Relaxed crystal structures

Cd3BeS4 (P-43m), relaxed in r2SCAN:
{"group": "P-43m", "cell": {"a": 5.616}, "sites": [["Be", "1a", 0, 0, 0], ["Cd", "3c", 0, 0.5, 0.5], ["S", "4e", 0.2216, 0.2216, 0.2216]]}
